Relaxed structures: amorphous Sn13Sb6Ge5Se76

A learned potential made each cell by melting and quenching, and DFT then relaxed it at 0 K.

A cell of the glass, with its volume free (5 Ge, 6 Sb, 76 Se and 13 Sn atoms), relaxed in r2SCAN+rVV10:
100
Lattice="14.473 0 0 0 14.473 0 0 0 14.473" pbc="T T T"
Sn 14.074 1.989 0.047
Se 4.208 1.974 0.302
Se 0.274 11.073 0.397
Se 1.316 5.388 0.788
Se 0.995 14.471 0.797
Se 6.488 8.411 0.936
Se 13.447 5.234 1.006
Sb -0.001 8.521 1.003
Se 8.006 0.027 1.398
Se 9.895 1.393 1.44
Se 11.794 8.788 1.665
Ge 11.555 11.247 1.664
Se 4.621 12.804 2.046
Sb 7.38 4.921 2.079
Se 10.018 5.219 2.086
Se 13.27 3.17 2.184
Se 8.363 8.507 2.314
Se 13.694 12.001 2.276
Sb 3.059 10.618 2.54
Se 8.032 10.893 2.488
Se 4.16 6.489 2.597
Sn 2.123 5.02 3.226
Se 0.972 8.593 3.319
Se 2.712 2.515 3.434
Se 9.958 11.851 3.379
Se 7.166 2.704 3.516
Se 12.036 0.291 3.618
Sn 10.115 2.081 3.997
Se 1.845 12.386 4.059
Se 10.726 4.591 4.224
Se 5.001 10.183 4.296
Se 12.78 8.679 4.77
Se 1.025 1.685 4.856
Se 7.592 6.591 4.944
Se 7.137 13.428 4.855
Sn 4.991 6.78 4.984
Se 0.728 5.824 5.224
Se 10.446 8.328 5.183
Se 12.943 11.028 5.364
Se 12.986 14.191 5.702
Se 0.748 11.272 5.828
Sn 6.353 3.395 5.875
Se 4.116 4.642 6.005
Se 4.067 8.883 6.03
Sb 9.177 12.723 6.338
Se 9.46 1.437 6.405
Sn 0.53 3.605 6.515
Se 7.953 10.447 6.654
Se 4.906 1.506 6.837
Se 7.895 5.206 6.844
Ge 5.924 13.874 6.805
Se 12.495 3.728 7.073
Se 4.145 12.363 7.178
Se 9.75 9.076 7.336
Sn 11.937 1.256 7.524
Se 14.37 0.318 8.342
Se 12.604 7.718 8.548
Se 7.522 13.547 8.576
Se 1.863 3.132 8.722
Se 12.653 11.662 8.762
Se 4.975 6.469 8.961
Se 1.775 9.864 8.977
Se 7.618 3.348 9.396
Sn 3.925 12.803 9.682
Se 10.619 0.863 9.774
Se 11.195 6.333 9.809
Se 5.706 9.689 9.837
Sn 2.98 5.126 9.873
Ge 12.296 9.652 9.927
Sn 6.655 1.064 10.12
Se 1.558 11.922 10.128
Se 4.102 0.799 10.368
Ge 6.189 4.988 10.399
Sn 11.604 13.102 10.647
Se 14.224 0.1 10.687
Se 0.932 6.383 10.689
Se 9.34 11.723 10.708
Se 10.051 9.48 10.825
Ge 1.284 8.699 10.996
Sb 13.412 2.619 11.116
Se 5.765 11.719 11.076
Se 7.754 6.369 11.476
Se 4.469 4.019 11.709
Se 12.265 5.787 11.86
Sn 6.043 8.22 11.887
Se 13.699 9.476 11.865
Se 7.699 0.256 12.28
Se 0.963 3.169 12.681
Se 2.728 9.3 12.837
Se 3.905 7.27 13.004
Se 11.931 2 13.121
Se 12.385 12.885 13.091
Se 10.61 6.523 13.363
Sb 2.856 0.176 13.463
Se 7.062 9.841 13.58
Se 10.888 8.807 13.776
Se 7.627 3.891 14.109
Se 10.482 11.895 14.096
Se 4.347 12.606 14.186
Sn 6.666 1.554 14.258

A cell of the glass, with its volume free (5 Ge, 6 Sb, 76 Se and 13 Sn atoms), relaxed in r2SCAN+rVV10:
100
Lattice="14.4313 0 0 0 14.4313 0 0 0 14.4313" pbc="T T T"
Se 8.8 2.505 0.033
Se 10.383 12.487 0.247
Se 9.79 6.618 0.336
Sb 1.525 11.156 0.539
Se 6.352 8.168 0.594
Se 2.356 8.69 0.606
Se 0.15 14.265 0.644
Sb 7.069 10.925 0.955
Se 3.621 1.272 1.13
Se 2.706 4.921 1.424
Se 12.488 0.553 1.583
Se 7.827 13.488 1.63
Se 13.538 7.15 1.688
Se 12.796 9.366 1.928
Se 0.541 4.124 1.983
Se 3.49 12.202 2.017
Se 9.34 2.045 2.314
Sn 9.207 5.713 2.663
Se 0.144 10.696 2.697
Se 2.001 1.047 2.756
Se 8.735 9.289 2.945
Se 10.824 3.744 3.016
Se 6.818 5.035 2.96
Se 11.186 12.099 3.17
Ge 8.911 12.735 3.599
Se 12.961 1.278 3.709
Se 2.361 13.223 3.769
Sb 3.421 9.121 3.926
Se 10.095 7.664 4.118
Se 1.647 7.251 4.287
Se 7.842 10.78 4.547
Se 5.579 0.681 4.681
Se 9.066 0.197 4.978
Se 5.463 8.095 5.234
Sn 11.661 13.891 5.166
Sb 6.955 5.405 5.607
Se 13.712 5.465 5.611
Se 4.618 4.33 5.807
Se 2.452 10.572 5.894
Se 13.023 9.288 6.116
Se 11.452 5.504 6.231
Se 14.04 13.079 6.173
Sb 4.807 13.22 6.238
Se 8.254 3.287 6.522
Sn 1.089 8.475 6.46
Se 0.549 3.669 6.552
Se 3.023 0.667 6.658
Sn 5.921 2.287 6.731
Se 11.647 1.474 6.975
Se 10.483 12.116 6.97
Se 9.037 8.226 7.366
Sn 11.563 7.72 7.67
Sn 4.766 8.074 7.713
Se 6.821 13.948 7.94
Sn 12.942 11.484 7.988
Se 5.923 10.305 8.145
Sn 13.846 0.782 8.166
Se 2.382 7.282 8.329
Se 1.892 0.273 8.664
Se 1.064 3.969 8.809
Se 5.984 6.085 8.812
Sn 10.439 14.033 8.779
Se 0.838 10.718 8.994
Se 5.095 2.452 9.208
Se 13.216 6.8 9.436
Sn 8.199 7.164 9.52
Se 9.339 1.749 9.64
Se 11.309 9.965 9.557
Ge 5.593 0.255 9.874
Se 13.73 2.852 9.877
Se 12.768 13.531 9.869
Se 3.939 13.012 10.242
Se 9.801 5.334 10.308
Sb 5.722 11.065 10.665
Se 9.201 12.639 10.653
Ge 12.877 8.718 10.772
Se 3.811 9.385 11.059
Se 0.276 10.185 11.184
Ge 8.724 0.363 11.461
Se 2.957 3.118 11.648
Se 8.031 4.488 11.622
Se 7.764 8.496 11.68
Se 6.486 0.503 12.117
Se 1.645 1.297 12.196
Se 0.698 6.742 12.276
Se 4.356 6.173 12.469
Se 11.784 8.317 12.832
Se 13.449 13.749 13.066
Se 10.227 1.093 13.229
Sn 2.151 4.922 13.324
Sn 7.66 6.443 13.348
Se 12.344 11.71 13.438
Sn 4.402 8.905 13.526
Se 3.098 0.018 13.607
Se 9.08 10.852 13.621
Se 12.329 4.522 13.785
Ge 13.289 6.742 13.762
Se 5.121 11.516 13.797
Se 5.612 4.834 13.976
Se 14.281 3.321 14.234

A cell of the glass, with its volume free (5 Ge, 6 Sb, 76 Se and 13 Sn atoms), relaxed in r2SCAN+rVV10:
100
Lattice="14.4123 0 0 0 14.4123 0 0 0 14.4123" pbc="T T T"
Se 3.863 5.754 0.232
Se 6.201 5.625 0.382
Se 0.671 1.514 0.616
Sn 2.283 11.143 0.604
Se 11.44 13.591 0.813
Se 4.645 2.003 0.878
Se 10.718 6.607 1.271
Sn 12.106 8.766 1.269
Sn 5.055 13.94 1.344
Se 11.177 3.161 1.41
Se 7.19 12.546 1.406
Se 3.895 9.409 1.545
Se 0.195 11.972 1.851
Se 10.853 10.676 2.406
Se 7.341 8.409 2.477
Sb 10.579 0.895 2.592
Se 14.221 8.211 2.611
Sn 5.954 10.589 2.584
Sn 14.407 2.186 3.007
Sb 5.495 6.68 3.217
Se 7.645 3.227 3.275
Se 3.663 13.085 3.344
Se 2.96 4.182 3.543
Se 14.087 4.718 3.598
Se 10.804 6.543 3.65
Ge 0.177 10.319 3.578
Se 2.414 1.917 3.888
Se 6.231 1.49 4.025
Se 12.643 0.82 4.198
Se 11.832 4.572 4.364
Se 7.154 5.131 4.55
Se 10.197 9.616 4.509
Se 5.236 11.968 4.659
Se 2.213 10.166 4.775
Se 8.324 10.934 4.841
Se 9.443 13.041 5.111
Se 5.757 8.335 5.304
Se 13.2 10.96 5.423
Se 3.186 4.976 5.745
Sn 7.727 0.418 5.852
Se 1.115 13.881 5.876
Se 9.615 2.128 6.122
Ge 0.95 11.533 6.27
Se 14.255 7.285 6.503
Se 3.355 14.045 6.608
Se 14.069 3.246 6.711
Ge 0.979 5.224 6.666
Se 9.835 7.491 6.899
Se 4.236 8.079 7.173
Se 12.36 13.421 7.349
Sb 7.339 7.357 7.758
Se 6.403 13.928 7.791
Se 10.532 12.094 8.085
Se 4.843 10.113 8.157
Se 6.622 3.974 8.266
Se 1.431 11.145 8.544
Sn 10.374 2.001 8.554
Se 11.195 8.363 8.622
Se 7.21 9.822 8.577
Sb 13.155 6.625 8.824
Se 12.506 0.637 9.044
Se 1.539 5.059 9.014
Se 0.167 3.074 9.078
Se 10.665 4.45 9.129
Sn 2.737 13.383 9.053
Sn 6.059 1.615 9.398
Se 3.289 1.64 9.506
Se 11.349 11.333 10.147
Sn 8.36 4.182 10.247
Se 14.187 8.601 10.226
Se 8.661 1.461 10.425
Se 7.599 6.745 10.442
Se 4.612 12.255 10.478
Se 3.536 7.578 10.689
Se 1.068 14.375 11.054
Se 10.427 13.104 11.423
Se 5.641 14.114 11.484
Se 9.238 8.016 11.586
Se 5.474 3.305 11.748
Se 1.341 3.57 11.979
Se 12.272 5.786 12.041
Sb 3.373 1.293 12.142
Sn 3.442 5.288 12.077
Se 11.961 2.142 12.231
Se 3.882 9.213 12.244
Ge 13.596 7.727 12.334
Se 7.321 11.046 12.252
Se 14.269 12.914 12.507
Se 1.695 10.122 12.685
Se 9.034 4.556 12.993
Se 7.804 8.959 13.172
Se 9.19 12.183 13.158
Se 12.389 9.569 13.269
Sb 13.946 4.567 13.637
Ge 10.157 2.622 13.742
Sn 13.123 0.414 13.795
Se 0.873 6.866 13.777
Se 3.599 12.99 13.879
Sn 6.705 3.119 14.071
Se 8.371 1.105 14.204

A cell of the glass, with its volume free (5 Ge, 6 Sb, 76 Se and 13 Sn atoms), relaxed in r2SCAN+rVV10:
100
Lattice="14.6029 0 0 0 14.6029 0 0 0 14.6029" pbc="T T T"
Se 4.215 11.335 0.058
Ge 0.142 7.636 0.197
Ge 1.942 10.834 0.313
Sn 3.953 13.869 0.342
Se 5.909 2.322 0.456
Se 2.338 2.463 0.469
Se 5.19 7.39 0.499
Se 1.191 5.6 0.69
Se 9.835 13.094 0.862
Se 6.12 0.145 1.389
Se 1.873 0.365 1.407
Se 9.118 3.672 1.393
Se 12.87 3.247 1.474
Sb 12.246 12.265 1.453
Se 4.171 3.3 1.699
Se 9.079 7.179 1.691
Se 13.872 9.071 1.877
Se 11.139 4.643 2.158
Sn 6.806 8.248 2.326
Se 7.12 10.807 2.319
Se 12.866 0.029 2.375
Se 1.3 11.122 2.642
Se 8.856 1.822 2.833
Se 10.551 8.39 3.132
Se 2.931 12.656 3.484
Se 1.383 4.496 3.807
Sb 13.786 7.184 3.821
Se 11.764 11.52 3.916
Sb 7.118 3.17 4.281
Se 1.732 6.771 4.322
Se 5.848 6.997 4.344
Se 6.446 11.394 4.478
Ge 12.126 13.792 4.453
Se 4.169 10.954 4.648
Se 13.74 2.025 4.998
Se 9.978 0.084 5.144
Se 9.32 8.907 5.057
Se 9.048 4.439 5.489
Se 2.785 1.023 5.608
Se 13.503 9.053 5.591
Sn 8.02 6.761 5.673
Se 7.016 1.217 6.007
Sn 2.074 3.445 6.037
Se 13.802 14.488 6.005
Se 12.334 5.663 6.113
Se 9.289 12.848 6.38
Se 4.449 4.398 6.53
Sn 4.768 1.878 6.966
Se 1.385 11.448 7.04
Sn 13.131 3.461 7.09
Se 4.413 8.646 7.391
Sn 13.592 7.398 7.642
Se 5.281 12.476 7.57
Se 6.694 9.316 7.768
Se 1.597 7.351 7.892
Se 12.493 12.192 8.028
Se 7.474 7.13 8.154
Se 0.765 3.608 8.259
Sn 3.46 10.822 8.33
Se 10.962 8.624 8.368
Se 11.25 2.597 8.597
Se 9.601 13.557 8.684
Ge 0.037 11.805 8.942
Se 7.342 0.123 9.322
Se 3.819 1.461 9.289
Se 6.715 3.983 9.38
Se 10.751 6.611 9.548
Se 9.056 11.553 9.619
Se 12.517 1.004 9.758
Se 6.079 12.928 9.784
Sn 11.734 10.618 9.949
Sb 4.016 5.784 9.959
Se 13.055 6.32 10.011
Se 0.786 13.832 9.972
Se 1.753 7.103 10.25
Se 14.279 9.911 10.291
Se 3.49 10.675 10.881
Se 8.364 4.397 11.018
Sb 5.43 2.454 11.09
Se 5.4 7.732 11.076
Sn 2.245 12.75 11.743
Ge 12.95 2.075 11.847
Se 0.323 3.346 12.071
Se 3.884 4.284 12.084
Sn 7.386 6.553 12.095
Se 9.376 8.19 12.183
Se 9.214 0.486 12.254
Se 11.655 11.34 12.411
Se 3.871 14.591 12.475
Se 11.231 3.501 12.659
Se 7.349 11.265 12.859
Sn 9.502 12.647 12.925
Se 13.009 0.296 13.414
Se 12.84 6.946 13.547
Se 0.568 12.251 13.606
Se 2.008 8.73 13.841
Sn 13.735 4.588 14.003
Se 8.449 9.489 13.955
Sb 10.737 1.284 14.271
Se 6.748 5.738 14.476

A cell of the glass, with its volume free (5 Ge, 6 Sb, 76 Se and 13 Sn atoms), relaxed in r2SCAN+rVV10:
100
Lattice="14.4078 0 0 0 14.4078 0 0 0 14.4078" pbc="T T T"
Se 6.826 1.594 0.119
Se 11.891 13.293 0.132
Se 5.924 10.434 0.267
Se 10.662 2.234 0.361
Se 6.577 12.678 0.369
Se 3.408 2.56 0.501
Sn 10.056 4.784 0.543
Sn 10.842 11.03 0.797
Se 12.154 5.83 1.7
Se 5.096 7.804 1.652
Se 13.165 10.331 1.69
Se 0.17 0.627 1.764
Se 1.231 6.811 1.841
Ge 3.469 6.074 1.851
Se 9.045 8.149 2.064
Se 8.17 4.555 2.221
Sb 8.878 1.993 2.374
Se 2.602 11.188 2.42
Se 9.164 10.557 2.63
Se 13.058 2.147 2.712
Sn 6.727 12.895 2.938
Ge 10.923 7.239 3.174
Se 9.162 13.369 3.329
Sn 4.32 9.576 3.36
Sb 3.01 0.048 3.582
Se 5.596 0.685 3.624
Se 3.841 4.757 3.768
Se 12.041 9.222 4.081
Se 10.547 2.169 4.434
Se 6.284 10.829 4.397
Se 12.169 12.753 4.731
Se 14.288 8.854 4.787
Sn 14.31 2.749 4.862
Se 14.149 5.336 4.947
Se 10.261 5.767 4.939
Se 2.355 2.049 5.149
Se 6.923 6.815 5.052
Se 14.373 12.338 5.178
Ge 4.605 6.403 5.308
Se 3.303 8.389 5.417
Se 8.493 2.805 5.49
Se 3.114 12.812 5.6
Se 12.253 5.711 6.243
Sb 7.586 0.494 6.392
Se 11.072 13.402 6.75
Se 12.994 1.835 6.888
Se 9.507 11.633 6.907
Se 14.179 8.416 7.081
Se 5.508 1.852 7.216
Se 4.304 5.173 7.336
Sn 7.563 6.948 7.547
Se 9.975 7.868 7.528
Sn 4.156 14.128 7.544
Se 2.193 6.045 8.02
Se 2.468 10.751 7.984
Se 0.607 2.217 8.081
Se 13.072 10.16 8.137
Se 5.958 12.39 8.086
Se 9.859 3.962 8.256
Sb 0.377 12.199 8.27
Se 8.844 0.579 8.762
Se 7.698 4.657 8.761
Se 5.969 8.545 8.801
Sn 9.89 11.149 9.41
Se 2.538 0.085 9.515
Se 13.118 5.358 9.688
Ge 7.193 13.583 9.716
Se 10.028 8.616 9.775
Ge 14.275 3.306 10.05
Se 11.899 12.516 10.216
Se 11.051 4.399 10.32
Se 2.295 5.957 10.333
Sb 2.25 9.747 10.521
Se 2.093 3.643 10.904
Se 6.921 8.203 10.896
Se 0.77 11.808 10.97
Se 8.156 11.969 11.13
Se 13.45 8.334 11.199
Se 5.957 0.42 11.31
Se 12.904 1.838 11.339
Se 4.541 10.812 11.279
Sn 3.901 13.277 11.345
Se 8.574 2.429 11.413
Sn 12.739 10.714 11.909
Se 0.358 0.633 12.195
Se 5.781 6.505 12.233
Se 9.442 6.208 12.879
Se 10.442 9.892 12.976
Sn 8.96 0.388 13.186
Se 7.358 3.424 13.175
Se 12.955 7.4 13.344
Se 1.579 9.523 13.42
Sb 0.936 6.419 13.677
Se 7.434 7.086 13.786
Se 3.019 13.514 13.756
Se 13.874 4.211 13.852
Sn 0.928 2.193 14.218
Se 13.799 11.805 14.168
Se 3.955 4.756 14.281
Sn 3.396 10.994 14.319

A cell of the glass, with its volume free (5 Ge, 6 Sb, 76 Se and 13 Sn atoms), relaxed in r2SCAN+rVV10:
100
Lattice="14.4862 0 0 0 14.4862 0 0 0 14.4862" pbc="T T T"
Se 6.907 14.285 0.087
Sn 14.296 9.065 0.155
Se 4.134 4.323 0.351
Ge 5.667 8.675 0.637
Sb 7.547 11.834 0.768
Se 4.855 0.511 1.024
Sn 8.523 6.473 1.053
Se 12.4 3.427 1.237
Se 1.529 1.313 1.283
Se 5.237 10.892 1.423
Se 9.384 8.99 1.707
Se 2.585 5.114 1.918
Sn 10.906 0.282 2.034
Se 6.166 7.02 2.21
Se 1.311 9.067 2.246
Se 12.726 7.541 2.444
Se 13.489 12.325 2.364
Se 8.569 1.221 2.523
Se 5.464 2.088 2.642
Sn 11.688 5.247 2.862
Se 2.658 12.561 2.889
Se 11.051 12.369 2.957
Se 9.199 5.122 3.152
Sn 0.691 14.223 3.169
Se 1.708 3.477 3.412
Se 8.236 12.033 3.37
Se 7.993 9.678 3.512
Se 12.633 1.363 3.665
Sb 0.453 7.012 3.733
Se 3.574 8.913 4.298
Se 9.004 2.024 4.697
Sb 1.782 10.876 4.657
Se 5.047 1.131 4.783
Se 11.528 9.962 4.874
Se 12.964 4.687 5.01
Se 5.137 5.11 5.125
Sn 3.498 3.12 5.277
Se 0.998 0.931 5.495
Se 10.311 8.081 5.511
Sn 11.799 0.369 5.921
Se 9.237 14.47 5.899
Se 0.023 8.166 6.082
Sn 12.351 6.804 6.411
Se 4.586 8.648 6.415
Se 13.303 12.801 6.381
Se 8.469 5.43 6.518
Se 3.431 11.826 6.483
Ge 4.156 6.365 6.909
Ge 11.737 11.069 6.964
Se 1.878 5.61 7.157
Sn 2.302 13.948 7.198
Se 11.846 2.51 7.354
Sb 6.214 13.698 7.434
Se 2.687 3.434 7.695
Se 9.728 11.842 7.91
Sb 6.801 4.074 8.081
Se 4.23 0.626 8.402
Se 6.085 11.336 8.534
Ge 9.552 5.908 8.554
Se 12.483 9.544 8.598
Se 11.912 5.734 8.704
Se 7.854 0.592 8.938
Se 5.367 6.109 8.917
Se 8.758 8.108 8.987
Se 0.462 13.446 8.98
Se 1.821 10.559 9.211
Se 11.973 1.544 9.477
Se 14.251 2.035 9.839
Se 8.606 4.282 9.979
Se 2.905 8.641 10.033
Sn 10.54 10.902 10.208
Se 14.181 4.202 10.755
Sn 14.284 10.271 10.788
Se 1.824 13.642 10.922
Se 9.834 8.543 11.03
Sn 6.633 11.349 11
Se 6.962 0.746 11.122
Se 12.589 12.264 11.14
Se 5.788 2.78 11.218
Se 13.454 7.857 11.359
Se 6.273 8.787 11.49
Se 3.471 2.181 11.728
Se 8.835 12.284 11.787
Se 0.592 0.693 12.309
Sn 3.65 9.687 12.264
Se 4.58 12.095 12.324
Se 3.046 4.237 12.713
Se 13.508 3.78 12.958
Se 0.351 7.118 13.087
Se 1.204 10.763 13.076
Se 9.233 3.155 13.631
Se 7.529 8.806 13.556
Se 7.592 4.796 13.714
Ge 11.296 4.402 13.782
Se 11.42 0.003 14.049
Se 3.732 7.867 14.042
Sb 13.249 12.586 14.039
Se 10.829 6.674 14.053
Se 1.639 13.992 14.222
Se 12.031 10.2 14.354
